Relaxed structures: I41md NbP(001) on Pa-3 SrN2O6(100)

5 cells of NbP(001) on 1 of SrN2O6(100), with [2-10] along [010]; the film is strained by +3.1% and +3.1% in the plane and −2.6% along its normal. The learned potential PET-MAD placed the film on the substrate, for up to three pairs of terminations. DFT then relaxed up to 6 Å on each side of the interface, with the rest of the substrate held and the rest of the film rigid, and the same atoms of each slab alone.

The interface (20 N, 25 Nb, 60 O, 25 P and 10 Sr atoms), relaxed in r2SCAN+rVV10:
140
Lattice="7.684 0 0 0 7.684 0 0 0 46.08" pbc="T T F"
O 5.632 3.276 6.577
O 5.904 7.111 6.575
O 7.386 2.014 6.81
O 4.137 5.858 6.817
N 6.281 2.42 7.188
N 5.249 6.259 7.19
O 5.785 1.939 8.27
O 5.745 5.778 8.273
Sr 7.615 0.006 8.513
O 2.247 1.552 8.489
Sr 3.914 3.849 8.514
O 1.594 5.395 8.493
N 2.687 1.147 9.591
N 1.154 4.989 9.595
O 2.175 0.143 10.136
O 1.659 3.982 10.137
O 3.623 1.745 10.156
O 0.217 5.588 10.16
O 5.991 0.169 10.622
O 5.527 4.004 10.63
O 7.496 1.721 10.671
O 4.031 5.565 10.67
N 6.476 1.188 11.158
N 5.048 5.03 11.159
O 5.94 1.676 12.176
O 5.586 5.518 12.176
Sr 3.842 0 12.345
Sr 0 3.842 12.345
O 2.098 2.166 12.513
O 1.744 6.008 12.513
N 2.646 2.646 13.54
N 1.195 6.488 13.54
O 3.674 2.098 14.021
O 0.168 5.94 14.021
O 2.166 3.674 14.089
O 1.676 7.516 14.089
O 6.008 3.674 14.443
O 5.518 7.516 14.443
O 7.516 2.098 14.511
O 4.011 5.94 14.511
N 6.488 2.646 14.991
N 5.037 6.488 14.991
O 5.94 2.166 16.018
O 5.586 6.008 16.018
Sr 0 0 16.187
Sr 3.842 3.842 16.187
O 2.098 1.676 16.355
O 1.744 5.518 16.355
N 2.646 1.195 17.382
N 1.195 5.037 17.382
O 2.166 0.168 17.931
O 3.674 1.744 17.863
O 1.676 4.011 17.931
O 0.168 5.586 17.863
O 6.008 0.168 18.285
O 5.518 4.011 18.285
O 7.516 1.744 18.353
O 4.011 5.586 18.353
N 6.488 1.195 18.833
N 5.037 5.037 18.833
O 5.94 1.676 19.86
O 5.586 5.518 19.86
Sr 3.842 0 20.029
Sr 0 3.842 20.029
O 2.174 2.206 20.308
O 1.688 6.032 20.278
N 2.658 2.613 21.398
N 1.233 6.425 21.374
O 3.593 1.973 21.935
O 2.213 3.645 21.935
O 0.285 5.807 21.917
O 1.72 7.436 21.93
O 5.513 7.357 22.038
O 7.56 2.051 22.064
O 6.018 3.587 22.052
O 3.95 5.863 22.225
N 6.5 2.531 22.53
N 4.949 6.447 22.687
O 5.924 1.963 23.475
O 5.404 6.117 23.814
Sr 7.529 7.638 23.858
Sr 4.088 3.81 24.081
O 7.001 4.052 24.758
N 1.762 2.242 24.874
O 1.201 1.276 25.55
O 2.046 3.285 25.573
O 4.82 2.252 25.771
N 6.933 4.546 25.851
O 2.978 5.608 26.156
O 7.297 7.136 26.184
Nb 6.76 5.557 27.44
Nb 0.43 0.701 27.477
Nb 5.098 2.38 27.521
Nb 2.162 4.098 27.476
Nb 3.529 6.833 27.507
P 2.796 1.648 28.355
P 7.501 3.078 28.367
P 5.799 0.127 28.49
P 4.473 4.688 28.458
P 1.32 6.253 28.544
Nb 2.07 0.123 30.329
Nb 6.691 1.634 30.344
Nb 3.585 3.17 30.313
Nb 0.519 4.667 30.293
Nb 5.119 6.242 30.362
P 4.364 0.878 31.234
P 1.302 2.407 31.227
P 5.897 3.919 31.222
P 2.82 5.47 31.238
P 7.439 7.003 31.233
Nb 5.904 0.096 33.113
Nb 2.831 1.633 33.113
Nb 7.441 3.17 33.113
Nb 4.368 4.707 33.113
Nb 1.294 6.244 33.113
P 0.525 0.866 34.007
P 5.135 2.403 34.007
P 2.062 3.94 34.007
P 6.672 5.476 34.007
P 3.599 7.013 34.007
Nb 4.364 0.869 35.871
Nb 1.291 2.406 35.871
Nb 5.901 3.942 35.871
Nb 2.827 5.479 35.871
Nb 7.438 7.016 35.871
P 2.058 0.102 36.792
P 6.669 1.638 36.792
P 3.595 3.175 36.792
P 0.522 4.712 36.792
P 5.132 6.249 36.792
Nb 0.522 0.873 38.717
Nb 5.133 2.41 38.717
Nb 2.059 3.947 38.717
Nb 6.67 5.484 38.717
Nb 3.596 7.021 38.717
P 5.898 0.103 39.533
P 2.825 1.64 39.533
P 7.435 3.177 39.533
P 4.362 4.714 39.533
P 1.288 6.251 39.533

The strained slab of I41md NbP(001) alone (25 Nb and 25 P atoms), relaxed in r2SCAN+rVV10:
50
Lattice="7.684 0 0 0 7.684 0 0 0 25.6" pbc="T T F"
Nb 0.538 0.885 6.92
Nb 5.148 2.422 6.92
Nb 2.075 3.959 6.92
Nb 6.685 5.496 6.92
Nb 3.611 7.033 6.92
P 5.917 0.117 7.383
P 2.843 1.654 7.383
P 7.453 3.19 7.383
P 4.38 4.727 7.383
P 1.306 6.264 7.383
Nb 2.077 0.114 9.387
Nb 6.688 1.651 9.387
Nb 3.614 3.188 9.387
Nb 0.541 4.724 9.387
Nb 5.151 6.261 9.387
P 4.382 0.883 10.32
P 1.309 2.419 10.319
P 5.919 3.956 10.32
P 2.845 5.493 10.319
P 7.456 7.03 10.319
Nb 5.919 0.114 12.206
Nb 2.846 1.651 12.206
Nb 7.456 3.187 12.206
Nb 4.383 4.724 12.206
Nb 1.309 6.261 12.206
P 0.54 0.883 13.1
P 5.15 2.42 13.1
P 2.077 3.957 13.1
P 6.687 5.494 13.1
P 3.613 7.031 13.1
Nb 4.379 0.886 14.964
Nb 1.306 2.423 14.964
Nb 5.916 3.96 14.964
Nb 2.842 5.497 14.964
Nb 7.453 7.033 14.964
P 2.073 0.119 15.884
P 6.684 1.656 15.884
P 3.61 3.193 15.884
P 0.537 4.729 15.884
P 5.147 6.266 15.884
Nb 0.537 0.891 17.809
Nb 5.148 2.428 17.809
Nb 2.074 3.964 17.809
Nb 6.684 5.501 17.809
Nb 3.611 7.038 17.809
P 5.913 0.121 18.625
P 2.84 1.658 18.625
P 7.45 3.195 18.625
P 4.377 4.731 18.625
P 1.303 6.268 18.625
